Relaxed structures: Fm-3m Ag(110) on Pnma SnSe(100)

5 cells of Ag(110) on 3 of SnSe(100), with [001] along [010]; the film is strained by +0.7% and −4.2% in the plane and +1.4% along its normal. The learned potential PET-MAD placed the film on the substrate, for up to three pairs of terminations. DFT then relaxed up to 6 Å on each side of the interface, with the rest of the substrate held and the rest of the film rigid, and the same atoms of each slab alone.

The interface (Ag40Se24Sn24), relaxed in r2SCAN+rVV10:
88
Lattice="4.1122 0 0 0 13.8242 0 0 0 46.08" pbc="T T F"
Sn 3.068 4.126 6.707
Sn 3.068 8.734 6.707
Sn 3.068 13.342 6.707
Se 1.012 2.27 7.012
Se 1.012 6.878 7.012
Se 1.012 11.486 7.012
Se 3.067 4.575 9.409
Se 3.067 9.184 9.409
Se 3.067 13.792 9.409
Sn 1.01 1.81 9.712
Sn 1.01 6.418 9.712
Sn 1.01 11.026 9.712
Sn 3.084 2.869 12.471
Sn 3.084 7.477 12.471
Sn 3.084 12.085 12.471
Se 1.028 0.089 12.807
Se 1.028 4.697 12.807
Se 1.028 9.305 12.807
Se 3.084 2.393 15.196
Se 3.084 7.001 15.196
Se 3.084 11.609 15.196
Sn 1.028 0.565 15.532
Sn 1.028 5.173 15.532
Sn 1.028 9.781 15.532
Sn 3.084 4.043 18.214
Sn 3.084 8.651 18.214
Sn 3.084 13.259 18.214
Se 1.028 2.216 18.55
Se 1.028 6.824 18.55
Se 1.028 11.432 18.55
Se 3.084 4.519 20.939
Se 3.084 9.128 20.939
Se 3.084 13.736 20.939
Sn 1.028 1.739 21.275
Sn 1.028 6.347 21.275
Sn 1.028 10.955 21.275
Sn 3.112 12.124 23.848
Sn 3.112 2.939 23.879
Sn 3.12 7.491 23.933
Se 1.063 0.104 24.236
Se 1.06 4.734 24.282
Se 1.065 9.308 24.275
Se 3.123 11.65 26.642
Se 3.148 2.366 26.657
Se 3.146 7.042 26.741
Sn 1.156 0.453 27.001
Sn 1.13 9.744 27.029
Sn 1.161 5.089 27.097
Ag 3.509 3.261 29.235
Ag 3.509 8.771 29.251
Ag 3.509 11.553 29.331
Ag 3.519 0.488 29.357
Ag 3.504 6.017 29.367
Ag 1.464 1.873 30.704
Ag 1.45 4.627 30.682
Ag 1.459 7.405 30.73
Ag 1.454 10.155 30.672
Ag 1.46 12.93 30.727
Ag 3.515 0.488 32.218
Ag 3.517 3.253 32.155
Ag 3.516 6.012 32.211
Ag 3.512 8.783 32.177
Ag 3.519 11.541 32.184
Ag 1.46 1.874 33.64
Ag 1.465 4.629 33.637
Ag 1.46 7.4 33.649
Ag 1.463 10.163 33.633
Ag 1.463 12.924 33.652
Ag 3.521 0.487 35.114
Ag 3.521 3.252 35.114
Ag 3.521 6.016 35.114
Ag 3.521 8.781 35.114
Ag 3.521 11.546 35.114
Ag 1.463 1.873 36.56
Ag 1.463 4.638 36.56
Ag 1.463 7.403 36.56
Ag 1.463 10.168 36.56
Ag 1.463 12.932 36.56
Ag 3.517 0.485 38.071
Ag 3.517 3.25 38.071
Ag 3.517 6.015 38.071
Ag 3.517 8.78 38.071
Ag 3.517 11.545 38.071
Ag 1.458 1.867 39.421
Ag 1.458 4.632 39.421
Ag 1.458 7.397 39.421
Ag 1.458 10.162 39.421
Ag 1.458 12.927 39.421

The strained slab of Fm-3m Ag(110) alone (Ag40), relaxed in r2SCAN+rVV10:
40
Lattice="4.1122 0 0 0 13.8242 0 0 0 24" pbc="T T F"
Ag 3.547 0.486 6.958
Ag 3.547 3.251 6.958
Ag 3.547 6.015 6.958
Ag 3.547 8.78 6.958
Ag 3.547 11.545 6.958
Ag 1.492 1.868 8.312
Ag 1.492 4.633 8.312
Ag 1.492 7.398 8.312
Ag 1.492 10.163 8.312
Ag 1.492 12.927 8.312
Ag 3.55 0.486 9.824
Ag 3.55 3.251 9.824
Ag 3.55 6.016 9.824
Ag 3.55 8.781 9.824
Ag 3.55 11.546 9.824
Ag 1.495 1.868 11.268
Ag 1.495 4.633 11.268
Ag 1.495 7.398 11.268
Ag 1.495 10.163 11.268
Ag 1.495 12.928 11.268
Ag 3.551 0.485 12.735
Ag 3.551 3.25 12.735
Ag 3.551 6.014 12.735
Ag 3.551 8.779 12.735
Ag 3.551 11.544 12.735
Ag 1.493 1.871 14.181
Ag 1.493 4.636 14.181
Ag 1.493 7.401 14.181
Ag 1.493 10.166 14.181
Ag 1.493 12.93 14.181
Ag 3.548 0.484 15.691
Ag 3.548 3.248 15.691
Ag 3.548 6.013 15.691
Ag 3.548 8.778 15.691
Ag 3.548 11.543 15.691
Ag 1.489 1.865 17.042
Ag 1.489 4.63 17.042
Ag 1.489 7.395 17.042
Ag 1.489 10.16 17.042
Ag 1.489 12.925 17.042
